Relaxed structures: Si0.0625Ge0.9375/Si0.9375Sn0.0625 on Si(001)

Each layer is strained to the substrate's lattice, and an alloy is one quasirandom cell.

A superlattice of the two layers (Ge45Si49Sn2), relaxed in r2SCAN:
96
Lattice="7.682 0 0 0 7.682 0 0 0 33.9989" pbc="T T T"
Ge 3.843 3.844 0.655
Ge 0 3.857 0.677
Ge 0.023 7.666 0.717
Ge 3.821 7.68 0.695
Ge 1.926 3.849 2.129
Ge 5.758 3.849 2.132
Si 1.926 7.675 2.137
Ge 5.758 7.675 2.147
Ge 1.923 1.895 3.557
Ge 5.761 1.925 3.586
Ge 1.924 5.788 3.576
Ge 5.759 5.758 3.604
Ge 0.007 1.919 5.033
Ge 3.835 1.919 5.036
Ge 0.007 5.764 5.053
Ge 3.836 5.764 5.051
Ge 0.001 0.009 6.508
Ge 3.841 0.004 6.503
Ge 0.005 3.832 6.505
Ge 3.836 3.837 6.5
Ge 1.924 0.007 7.964
Ge 5.758 0.007 7.964
Ge 1.924 3.833 7.966
Ge 5.758 3.834 7.965
Ge 1.948 1.92 9.438
Ge 5.734 1.916 9.444
Ge 1.921 5.761 9.411
Ge 5.762 5.766 9.417
Ge 0.004 1.917 10.874
Si 3.836 1.916 10.873
Ge 0.005 5.765 10.873
Ge 3.837 5.765 10.873
Ge 0.03 0.001 12.343
Ge 3.811 0.028 12.319
Ge 0.001 3.84 12.324
Ge 3.84 3.812 12.299
Si 1.926 0.006 13.769
Ge 5.757 0.005 13.759
Ge 1.926 3.836 13.775
Ge 5.756 3.835 13.771
Ge 1.92 1.89 15.213
Ge 5.762 1.913 15.227
Ge 1.926 5.792 15.198
Ge 5.756 5.768 15.212
Ge 0 1.91 16.688
Ge 3.84 1.909 16.685
Ge 0 5.771 16.67
Ge 3.84 5.772 16.674
Si 3.847 3.847 18.065
Si 7.674 3.846 18.07
Si 3.841 7.675 18.099
Si 7.68 7.676 18.103
Si 1.924 3.847 19.396
Si 5.756 3.847 19.443
Si 1.924 7.674 19.458
Si 5.756 7.674 19.462
Si 5.747 1.925 20.81
Si 1.933 1.952 20.767
Si 1.92 5.727 20.795
Si 5.758 5.756 20.836
Si 0.02 1.945 22.116
Si 3.818 1.944 22.175
Si 0.019 5.733 22.179
Si 3.818 5.734 22.185
Si 0.11 0.03 23.438
Si 3.722 0.001 23.487
Si 0.002 3.804 23.551
Si 3.838 3.836 23.597
Si 1.891 0.029 24.932
Si 1.897 3.818 24.943
Sn 5.779 0.026 24.95
Si 5.785 3.805 24.951
Si 1.805 5.764 26.245
Si 1.915 1.927 26.363
Si 5.888 5.634 26.362
Si 5.759 2.038 26.479
Si 0.023 1.945 27.781
Si 3.813 1.952 27.792
Si 0.035 5.737 27.773
Sn 3.816 5.742 27.776
Si 0.004 0.003 29.123
Si 3.842 0.121 29.233
Si 0.035 3.839 29.178
Si 3.814 3.73 29.291
Si 1.898 0.025 30.541
Si 5.788 0.025 30.536
Si 1.897 3.819 30.608
Si 5.789 3.821 30.558
Si 5.796 1.912 31.94
Si 1.92 5.779 31.906
Si 5.764 5.773 31.892
Si 1.889 1.905 31.955
Si 0 1.908 33.326
Si 3.844 1.908 33.266
Si 0 5.776 33.263
Si 3.843 5.775 33.258
